Relaxed structures: P63/mcm Ti5Si3(10-10) on P4/mmm TiAlN2(001) [rock salt (100)]

2 cells of Ti5Si3(10-10) on 9 of TiAlN2(001), with [1-21-3] along [100]; the film is strained by +4.5% and −3.0% in the plane and +0.2% along its normal. The learned potential PET-MAD placed the film on the substrate, for up to three pairs of terminations. DFT then relaxed up to 6 Å on each side of the interface, with the rest of the substrate held and the rest of the film rigid, and the same atoms of each slab alone.

The interface (27 Al, 54 N, 24 Si and 67 Ti atoms), relaxed in r2SCAN+rVV10:
172
Lattice="-8.7701 0 0 -2.9234 -8.7701 0 0 0 38.4" pbc="T T F"
N -10.236 -7.308 7.325
N -7.313 -7.308 7.325
N -4.39 -7.308 7.325
N -7.313 -4.385 7.325
N -4.39 -4.385 7.325
N -1.466 -4.385 7.325
N -7.313 -1.461 7.325
N -4.39 -1.461 7.325
N -1.466 -1.461 7.325
Al -8.77 -8.768 7.411
Al -5.847 -8.768 7.411
Al -2.924 -8.768 7.411
Al -8.77 -5.844 7.411
Al -5.847 -5.844 7.411
Al -2.924 -5.844 7.411
Al -8.77 -2.921 7.411
Al -5.847 -2.921 7.411
Al -2.924 -2.921 7.411
Ti -10.232 -7.309 9.483
Ti -7.309 -7.309 9.483
Ti -4.386 -7.309 9.483
N -8.771 -5.847 9.489
N -5.847 -5.847 9.489
N -2.924 -5.847 9.489
Ti -7.309 -4.385 9.483
Ti -4.386 -4.385 9.483
Ti -1.462 -4.385 9.483
N -8.771 -2.924 9.489
N -5.847 -2.924 9.489
N -2.924 -2.924 9.489
Ti -7.309 -1.462 9.483
Ti -4.386 -1.462 9.483
Ti -1.462 -1.462 9.483
N -5.847 0 9.489
N -2.924 0 9.489
N -0.001 0 9.489
N -10.232 -7.308 11.567
N -7.308 -7.308 11.567
N -4.385 -7.308 11.567
Al -8.77 -5.847 11.567
Al -5.847 -5.847 11.567
Al -2.923 -5.847 11.567
N -7.308 -4.385 11.567
N -4.385 -4.385 11.567
N -1.462 -4.385 11.567
Al -8.77 -2.923 11.567
Al -5.847 -2.923 11.567
Al -2.923 -2.923 11.567
N -7.308 -1.462 11.567
N -4.385 -1.462 11.567
N -1.462 -1.462 11.567
Al -5.847 0 11.567
Al -2.923 0 11.567
Al 0 0 11.567
N -8.773 -8.76 13.625
N -5.84 -8.753 13.625
N -2.926 -8.76 13.629
N -8.767 -5.857 13.625
N -5.844 -5.857 13.629
N -2.93 -5.864 13.626
Ti -10.225 -7.294 13.673
Ti -7.315 -7.322 13.673
Ti -4.386 -7.309 13.674
Ti -7.317 -4.423 13.671
Ti -4.367 -4.394 13.682
Ti -1.469 -4.407 13.683
N -8.763 -2.919 13.652
N -5.854 -2.927 13.652
N -2.924 -2.924 13.656
Ti -1.48 -1.452 13.682
Ti -7.301 -1.424 13.671
Ti -4.378 -1.439 13.683
N -10.23 -4.426 15.723
N -7.308 -4.436 15.709
N -4.382 -4.427 15.719
Al -8.755 -2.929 15.703
Al -5.862 -2.918 15.703
Al -2.923 -2.923 15.744
N -7.309 -1.411 15.709
N -4.387 -1.421 15.723
N -1.465 -1.42 15.719
N -10.234 -7.304 15.79
N -7.306 -7.312 15.79
N -4.385 -7.309 15.794
Al -8.774 -8.725 15.886
Al -5.852 -8.74 15.89
Al -2.922 -8.729 15.87
Al -8.766 -5.892 15.886
Al -5.848 -5.888 15.87
Al -2.919 -5.877 15.889
N -8.746 -2.923 17.609
N -5.87 -2.923 17.609
N -2.924 -2.923 17.673
Ti -4.415 -4.304 17.849
Ti -1.431 -1.543 17.849
N -8.781 -8.767 17.871
N -8.759 -5.85 17.871
N -5.842 -5.822 17.892
N -2.928 -5.8 17.869
Ti -10.173 -4.316 17.89
Ti -7.309 -4.349 17.892
Ti -7.308 -1.498 17.892
Ti -4.444 -1.53 17.89
N -8.775 -0.024 17.892
N -2.919 -0.047 17.87
Ti -10.267 -7.289 18.225
Ti -7.273 -7.328 18.225
Ti -4.385 -7.308 18.218
Ti -8.782 -5.617 20.025
Ti -2.915 -5.106 19.986
Ti -2.932 -0.741 19.986
Ti -5.835 -0.23 20.025
Ti -5.797 -5.267 20.13
Ti -8.819 -0.58 20.13
Si -1.168 -3.109 20.526
Ti -7.309 -2.923 20.485
Si -4.679 -2.737 20.527
Si -7.027 -7.382 20.888
Si -10.514 -7.235 20.888
Ti -4.385 -7.308 20.953
Si -7.601 -4.979 22.212
Si -7.016 -0.867 22.212
Si -4.088 -5.184 22.287
Si -1.758 -0.662 22.287
Ti -10.241 -5.135 22.545
Ti -2.924 -2.923 22.53
Ti -4.375 -0.711 22.545
Ti -8.77 -7.308 22.776
Ti -5.859 -3.302 22.987
Ti -8.758 -2.544 22.986
Ti -2.958 -7.825 23.253
Ti -5.813 -6.791 23.252
Ti -7.94 -5.133 24.735
Si -1.526 -3.605 24.716
Si -4.32 -2.24 24.716
Ti -6.676 -0.713 24.736
Si -7.352 -8.066 24.773
Si -10.188 -6.55 24.774
Ti -3.745 -5.023 24.773
Ti -2.101 -0.823 24.773
Ti -2.932 -7.821 26.376
Ti -5.834 -6.793 26.371
Ti -5.856 -3.436 26.376
Ti -8.758 -2.408 26.371
Ti -8.77 -7.308 26.861
Ti -10.231 -5.115 26.893
Ti -2.924 -2.923 26.861
Ti -4.384 -0.73 26.893
Si -3.979 -5.343 27.275
Si -7.713 -4.89 27.276
Si -6.902 -0.958 27.275
Si -1.867 -0.504 27.276
Si -6.908 -7.544 28.651
Si -10.628 -7.071 28.655
Si -1.062 -3.159 28.651
Si -4.781 -2.686 28.655
Ti -5.847 -5.117 29.039
Ti -8.77 -0.732 29.039
Ti -4.384 -7.308 29.069
Ti -7.307 -2.923 29.069
Ti -8.754 -5.652 29.584
Ti -2.934 -4.578 29.583
Ti -2.907 -1.268 29.584
Ti -5.857 -0.193 29.583
Ti -11.023 -7.341 31.087
Ti -6.52 -7.266 31.082
Ti -5.176 -2.957 31.087
Ti -9.443 -2.881 31.082
Si -4.492 -5.68 31.2
Si -7.199 -4.542 31.2
Si -7.415 -1.295 31.2
Si -1.352 -0.157 31.2

The strained slab of P63/mcm Ti5Si3(10-10) alone (24 Si and 40 Ti atoms), relaxed in r2SCAN+rVV10:
64
Lattice="-8.7701 0 0 -2.9234 -8.7701 0 0 0 25.6" pbc="T T F"
Ti -8.67 -5.556 7.294
Ti -3.024 -4.661 7.294
Ti -2.823 -1.171 7.294
Ti -5.948 -0.276 7.294
Si -6.903 -7.54 7.67
Si -10.638 -7.063 7.67
Ti -5.847 -5.109 7.701
Si -1.056 -3.155 7.672
Si -4.791 -2.678 7.672
Ti -8.77 -0.724 7.701
Ti -4.385 -7.301 7.762
Ti -7.309 -2.916 7.761
Si -4.028 -5.341 9.487
Si -7.666 -4.876 9.486
Si -6.951 -0.957 9.486
Si -1.818 -0.492 9.486
Ti -8.77 -7.302 9.677
Ti -10.232 -5.109 9.673
Ti -2.924 -2.917 9.677
Ti -4.385 -0.724 9.673
Ti -2.896 -7.775 10.246
Ti -5.874 -6.828 10.245
Ti -5.82 -3.39 10.246
Ti -8.797 -2.443 10.245
Si -7.4 -7.966 11.881
Si -10.139 -6.637 11.881
Ti -7.986 -5.153 11.932
Ti -3.706 -5.064 11.932
Si -1.554 -3.581 11.881
Si -4.292 -2.252 11.881
Ti -2.139 -0.768 11.932
Ti -6.629 -0.679 11.932
Ti -2.932 -7.814 13.526
Ti -5.834 -6.787 13.521
Ti -5.856 -3.429 13.526
Ti -8.757 -2.402 13.521
Ti -8.77 -7.302 14.011
Ti -10.231 -5.109 14.043
Ti -2.923 -2.917 14.011
Ti -4.384 -0.724 14.043
Si -3.979 -5.336 14.425
Si -7.713 -4.883 14.426
Si -6.902 -0.951 14.425
Si -1.866 -0.498 14.426
Si -6.908 -7.538 15.801
Si -10.628 -7.064 15.805
Si -1.061 -3.153 15.801
Si -4.781 -2.679 15.805
Ti -4.383 -7.301 16.219
Ti -5.847 -5.111 16.189
Ti -7.307 -2.916 16.219
Ti -8.77 -0.726 16.189
Ti -8.753 -5.646 16.734
Ti -2.934 -4.572 16.733
Ti -2.907 -1.261 16.734
Ti -5.857 -0.187 16.733
Ti -11.023 -7.335 18.237
Ti -6.52 -7.26 18.232
Ti -9.443 -2.875 18.232
Ti -5.176 -2.95 18.237
Si -4.492 -5.674 18.35
Si -7.199 -4.535 18.349
Si -7.415 -1.289 18.35
Si -1.352 -0.15 18.349

The interface (27 Al, 54 N, 24 Si and 67 Ti atoms), relaxed in r2SCAN+rVV10:
172
Lattice="-8.7701 0 0 -2.9234 -8.7701 0 0 0 38.4" pbc="T T F"
Ti -10.237 -7.31 7.45
Ti -7.314 -7.31 7.45
Ti -4.39 -7.31 7.45
N -8.775 -5.847 7.4
N -5.852 -5.847 7.4
N -2.928 -5.847 7.4
Ti -7.313 -4.386 7.45
Ti -4.39 -4.386 7.45
Ti -1.467 -4.386 7.45
N -8.775 -2.924 7.4
N -5.852 -2.924 7.4
N -2.928 -2.924 7.4
Ti -7.314 -1.463 7.45
Ti -4.39 -1.463 7.45
Ti -1.467 -1.463 7.45
N -5.852 0 7.4
N -2.929 0 7.4
N -0.005 0 7.4
N -10.233 -7.308 9.457
N -7.31 -7.308 9.457
N -4.386 -7.308 9.457
Al -8.77 -5.847 9.457
Al -5.846 -5.847 9.457
Al -2.923 -5.847 9.457
N -7.31 -4.385 9.457
N -4.386 -4.385 9.457
N -1.463 -4.385 9.457
Al -8.77 -2.923 9.457
Al -5.846 -2.923 9.457
Al -2.923 -2.923 9.457
N -7.31 -1.462 9.457
N -4.386 -1.462 9.457
N -1.463 -1.462 9.457
Al -5.846 0 9.457
Al -2.923 0 9.457
Al 0 0 9.457
Ti -10.232 -7.308 11.536
Ti -7.308 -7.308 11.536
Ti -4.385 -7.308 11.536
N -8.77 -5.847 11.536
N -5.847 -5.847 11.536
N -2.923 -5.847 11.536
Ti -7.308 -4.385 11.536
Ti -4.385 -4.385 11.536
Ti -1.462 -4.385 11.536
N -8.77 -2.923 11.536
N -5.847 -2.923 11.536
N -2.923 -2.923 11.536
Ti -7.308 -1.462 11.536
Ti -4.385 -1.462 11.536
Ti -1.462 -1.462 11.536
N -5.847 0 11.536
N -2.923 0 11.536
N 0 0 11.536
Al -5.846 -8.744 13.637
N -10.235 -7.321 13.632
N -7.308 -7.318 13.629
N -4.385 -7.308 13.631
Al -8.77 -5.846 13.639
N -7.304 -4.371 13.632
N -4.385 -4.385 13.631
N -1.462 -4.376 13.629
Al -2.923 -2.949 13.637
N -7.309 -1.462 13.633
N -4.39 -1.46 13.614
N -1.456 -1.462 13.614
Al -11.687 -8.753 13.664
Al -8.776 -8.752 13.655
Al -2.916 -5.856 13.656
Al -5.854 -5.838 13.656
Al -8.764 -2.941 13.654
Al -5.853 -2.939 13.665
N -8.77 -5.846 15.608
N -11.691 -8.768 15.72
N -5.841 -8.746 15.686
N -2.918 -5.858 15.681
N -5.851 -5.834 15.681
N -8.759 -2.92 15.725
N -5.848 -2.924 15.72
N -2.929 -2.946 15.686
Ti -7.309 -1.461 15.732
Ti -1.501 -1.476 15.701
Ti -4.343 -1.445 15.701
N -5.857 -0.003 15.725
Ti -10.205 -7.255 15.849
Ti -7.315 -7.276 15.808
Ti -4.397 -7.281 15.794
Ti -10.223 -4.415 15.807
Ti -7.335 -4.437 15.848
Ti -4.373 -4.413 15.794
N -4.334 -1.459 17.733
N -1.512 -1.462 17.734
N -10.238 -7.355 17.842
N -4.395 -7.288 17.841
N -4.374 -4.402 17.841
N -7.302 -4.338 17.841
Al -8.832 -2.878 17.798
Al -2.917 -2.908 17.803
Al -5.777 -2.84 17.794
Al -0.069 -0.083 17.797
Al -5.783 -0.044 17.799
Al -2.929 -0.012 17.804
N -7.293 -7.325 17.859
N -1.476 -4.366 17.859
N -7.308 -1.462 17.863
Al -2.863 -5.87 18.055
Al -5.906 -5.821 18.055
Al -8.769 -5.844 18.377
Ti -10.223 -8.379 19.896
Ti -4.369 -7.56 19.897
Ti -4.401 -4.125 19.897
Ti -7.316 -3.301 19.895
Ti -7.342 -7.901 20.054
Ti -1.426 -3.784 20.055
Ti -2.922 -1.458 20.183
Si -2.561 -6.006 20.723
Si -6.209 -5.678 20.724
Si -5.466 -1.628 20.691
Si -9.149 -1.283 20.691
Ti -8.77 -5.843 21.01
Si -5.473 -8.256 22.106
Si -3.294 -3.427 22.106
Si -9.027 -8.036 22.166
Si -8.51 -3.648 22.166
Ti -2.846 -7.977 22.453
Ti -5.921 -3.705 22.452
Ti -7.308 -1.457 22.512
Ti -4.384 -5.841 22.583
Ti -1.515 -1.882 23.023
Ti -4.329 -1.032 23.022
Ti -7.287 -6.458 23.148
Ti -10.251 -5.224 23.148
Ti -5.194 -7.992 24.644
Ti -3.573 -3.689 24.644
Si -5.908 -2.162 24.646
Si -8.707 -0.75 24.647
Ti -9.406 -8.107 24.675
Si -2.986 -6.558 24.666
Si -5.782 -5.124 24.666
Ti -8.132 -3.574 24.676
Ti -7.316 -6.354 26.288
Ti -10.218 -5.326 26.283
Ti -1.47 -1.969 26.288
Ti -4.372 -0.941 26.283
Ti -2.921 -8.033 26.806
Ti -4.384 -5.841 26.773
Ti -5.845 -3.648 26.806
Ti -7.308 -1.456 26.773
Si -5.44 -8.261 27.188
Si -9.174 -7.808 27.188
Si -8.363 -3.876 27.188
Si -3.327 -3.422 27.188
Si -2.522 -6.077 28.563
Si -6.242 -5.604 28.568
Si -5.446 -1.692 28.563
Si -9.165 -1.219 28.568
Ti -7.308 -8.035 28.951
Ti -8.768 -5.841 28.981
Ti -1.461 -3.65 28.951
Ti -2.921 -1.456 28.981
Ti -10.214 -8.57 29.497
Ti -4.395 -7.496 29.495
Ti -4.367 -4.186 29.497
Ti -7.318 -3.111 29.495
Ti -6.637 -5.875 30.999
Ti -2.134 -5.799 30.994
Ti -0.79 -1.489 30.999
Ti -5.057 -1.414 30.994
Si -5.952 -8.598 31.112
Si -8.659 -7.46 31.112
Si -8.876 -4.213 31.112
Si -2.813 -3.075 31.112

The interface (27 Al, 54 N, 24 Si and 67 Ti atoms), relaxed in r2SCAN+rVV10:
172
Lattice="-8.7701 0 0 -2.9234 -8.7701 0 0 0 38.4" pbc="T T F"
N -10.236 -7.308 7.277
N -7.313 -7.308 7.277
N -4.39 -7.308 7.277
N -7.313 -4.385 7.277
N -4.39 -4.385 7.277
N -1.466 -4.385 7.277
N -7.313 -1.461 7.277
N -4.39 -1.461 7.277
N -1.466 -1.461 7.277
Al -8.77 -8.768 7.364
Al -5.847 -8.768 7.364
Al -2.924 -8.768 7.364
Al -8.77 -5.844 7.364
Al -5.847 -5.844 7.364
Al -2.924 -5.844 7.364
Al -8.77 -2.921 7.364
Al -5.847 -2.921 7.364
Al -2.924 -2.921 7.364
Ti -10.232 -7.309 9.435
Ti -7.309 -7.309 9.435
Ti -4.386 -7.309 9.435
N -8.771 -5.847 9.441
N -5.847 -5.847 9.441
N -2.924 -5.847 9.441
Ti -7.309 -4.385 9.435
Ti -4.386 -4.385 9.435
Ti -1.462 -4.385 9.435
N -8.771 -2.924 9.441
N -5.847 -2.924 9.441
N -2.924 -2.924 9.441
Ti -7.309 -1.462 9.435
Ti -4.386 -1.462 9.435
Ti -1.462 -1.462 9.435
N -5.847 0 9.441
N -2.924 0 9.441
N -0.001 0 9.441
N -10.232 -7.308 11.52
N -7.308 -7.308 11.52
N -4.385 -7.308 11.52
Al -8.77 -5.847 11.52
Al -5.847 -5.847 11.52
Al -2.923 -5.847 11.52
N -7.308 -4.385 11.52
N -4.385 -4.385 11.52
N -1.462 -4.385 11.52
Al -8.77 -2.923 11.52
Al -5.847 -2.923 11.52
Al -2.923 -2.923 11.52
N -7.308 -1.462 11.52
N -4.385 -1.462 11.52
N -1.462 -1.462 11.52
Al -5.847 0 11.52
Al -2.923 0 11.52
Al 0 0 11.52
Ti -10.243 -7.336 13.634
Ti -7.337 -7.337 13.631
Ti -4.346 -7.292 13.633
N -5.853 -5.854 13.605
N -8.764 -5.84 13.605
N -2.923 -5.847 13.591
Ti -7.279 -4.356 13.631
Ti -4.374 -4.359 13.634
Ti -1.5 -4.402 13.633
N -8.768 -2.919 13.599
N -5.854 -2.923 13.551
N -2.916 -2.908 13.572
Ti -4.422 -1.496 13.633
Ti -1.461 -1.462 13.627
Ti -7.272 -1.428 13.633
N -5.839 -0.001 13.551
N -2.925 -0.004 13.599
N -0.007 -0.015 13.572
N -10.234 -7.35 15.71
N -7.342 -7.35 15.656
N -4.353 -7.311 15.67
Al -8.794 -5.884 15.693
Al -5.823 -5.81 15.693
N -1.493 -4.383 15.67
N -7.274 -4.344 15.656
N -4.382 -4.344 15.71
Al -8.761 -2.885 15.683
N -4.423 -1.502 15.732
N -1.461 -1.462 15.683
N -7.27 -1.421 15.732
Al -2.932 -0.04 15.683
Al -2.923 -5.847 15.769
Al -2.948 -2.925 15.85
Al -11.669 -8.769 15.85
Al -5.835 -2.895 15.907
Al -5.859 -0.029 15.907
N -8.761 -2.902 17.543
N -2.932 -0.022 17.543
N -8.751 -5.886 17.595
N -5.865 -5.808 17.595
N -2.923 -5.847 17.689
Ti -7.246 -7.299 17.821
Ti -7.37 -4.395 17.821
N -2.929 -8.713 17.869
Ti -4.441 -7.302 17.865
Ti -10.175 -4.392 17.865
N -2.917 -2.982 17.868
N -8.758 -8.748 17.95
N -5.859 -2.946 17.95
Ti -1.461 -1.462 17.997
Ti -10.257 -7.243 18.076
Ti -4.359 -4.451 18.074
Ti -7.357 -1.45 18.188
Ti -4.336 -1.474 18.187
Ti -3.373 -8.483 20.113
Ti -8.327 -8.335 20.128
Si -5.822 -6.907 20.088
Si -8.794 -4.791 20.088
Ti -6.288 -3.361 20.128
Ti -2.473 -3.214 20.113
Si -8.771 -2.298 20.205
Si -2.921 -0.629 20.206
Ti -10.206 -6.367 21.619
Ti -4.409 -5.331 21.619
Ti -4.411 -1.952 21.782
Ti -7.281 -0.976 21.782
Ti -7.308 -5.849 22.007
Ti -1.461 -1.464 22.266
Ti -5.872 -8.067 22.376
Ti -8.743 -3.631 22.376
Si -3.312 -7.794 22.59
Si -2.532 -3.904 22.59
Si -8.413 -8.188 22.666
Si -6.202 -3.51 22.666
Si -5.494 -5.988 23.979
Si -9.122 -5.709 23.98
Si -8.389 -1.665 24.071
Si -3.303 -1.263 24.071
Ti -2.923 -5.849 24.363
Ti -5.846 -1.464 24.396
Ti -10.255 -8.047 24.451
Ti -4.36 -3.651 24.451
Ti -4.391 -8.528 24.929
Ti -7.272 -7.551 24.945
Ti -7.343 -4.147 24.944
Ti -1.454 -3.17 24.93
Si -8.857 -8.716 26.553
Si -2.837 -7.366 26.554
Ti -9.421 -5.873 26.554
Ti -5.193 -5.826 26.553
Si -3.01 -4.331 26.553
Si -5.76 -2.98 26.554
Ti -3.574 -1.488 26.554
Ti -8.116 -1.441 26.553
Ti -4.386 -8.537 28.151
Ti -7.304 -7.553 28.151
Ti -7.309 -4.152 28.151
Ti -1.457 -3.168 28.151
Ti -10.232 -8.046 28.698
Ti -4.386 -3.66 28.698
Ti -2.921 -5.851 28.753
Ti -5.844 -1.466 28.753
Si -5.474 -6.08 29.024
Si -9.139 -5.626 29.024
Si -8.397 -1.695 29.024
Si -3.292 -1.241 29.024
Si -8.392 -8.255 30.589
Si -3.3 -7.829 30.587
Si -2.545 -3.87 30.589
Si -6.224 -3.444 30.587
Ti -5.846 -8.045 30.75
Ti -7.307 -5.85 30.817
Ti -8.769 -3.66 30.75
Ti -1.46 -1.465 30.817
Ti -10.18 -6.281 31.22
Ti -4.439 -5.417 31.22
Ti -4.333 -1.896 31.22
Ti -7.362 -1.032 31.22

The strained slab of P63/mcm Ti5Si3(10-10) alone (24 Si and 40 Ti atoms), relaxed in r2SCAN+rVV10:
64
Lattice="-8.7701 0 0 -2.9234 -8.7701 0 0 0 25.6" pbc="T T F"
Si -6.014 -6.405 7.203
Si -8.599 -5.295 7.204
Si -8.938 -2.02 7.203
Si -2.752 -0.909 7.204
Ti -8.013 -8.056 7.349
Ti -3.678 -8.029 7.348
Ti -2.166 -3.671 7.349
Ti -6.601 -3.644 7.348
Ti -10.215 -6.38 8.833
Ti -4.397 -5.319 8.832
Ti -4.369 -1.995 8.833
Ti -7.32 -0.934 8.833
Ti -5.845 -8.043 9.341
Ti -8.768 -3.658 9.341
Ti -7.306 -5.85 9.388
Ti -1.459 -1.465 9.388
Si -8.372 -8.286 9.78
Si -3.317 -7.798 9.779
Si -2.526 -3.901 9.78
Si -6.241 -3.413 9.779
Si -5.441 -6.087 11.157
Si -9.171 -5.612 11.157
Si -8.364 -1.702 11.157
Si -3.325 -1.227 11.157
Ti -2.921 -5.849 11.543
Ti -5.845 -1.464 11.543
Ti -10.23 -8.042 11.567
Ti -4.383 -3.657 11.567
Ti -4.391 -8.553 12.075
Ti -7.298 -7.531 12.076
Ti -7.314 -4.169 12.075
Ti -1.451 -3.146 12.075
Si -8.856 -8.716 13.685
Si -2.836 -7.366 13.686
Ti -9.419 -5.874 13.686
Ti -5.191 -5.826 13.685
Si -3.009 -4.331 13.685
Si -5.759 -2.981 13.686
Ti -3.573 -1.489 13.686
Ti -8.115 -1.441 13.685
Ti -4.385 -8.537 15.283
Ti -7.302 -7.553 15.283
Ti -7.308 -4.152 15.283
Ti -1.456 -3.168 15.283
Ti -10.231 -8.046 15.83
Ti -4.385 -3.661 15.83
Ti -2.92 -5.851 15.885
Ti -5.843 -1.466 15.885
Si -5.473 -6.08 16.156
Si -9.137 -5.626 16.157
Si -8.396 -1.695 16.156
Si -3.291 -1.241 16.157
Si -8.391 -8.255 17.721
Si -3.299 -7.829 17.719
Si -2.544 -3.87 17.721
Si -6.223 -3.444 17.719
Ti -5.844 -8.045 17.883
Ti -7.306 -5.85 17.949
Ti -8.768 -3.66 17.883
Ti -1.459 -1.465 17.949
Ti -10.179 -6.281 18.352
Ti -4.437 -5.417 18.352
Ti -4.332 -1.896 18.352
Ti -7.361 -1.032 18.352
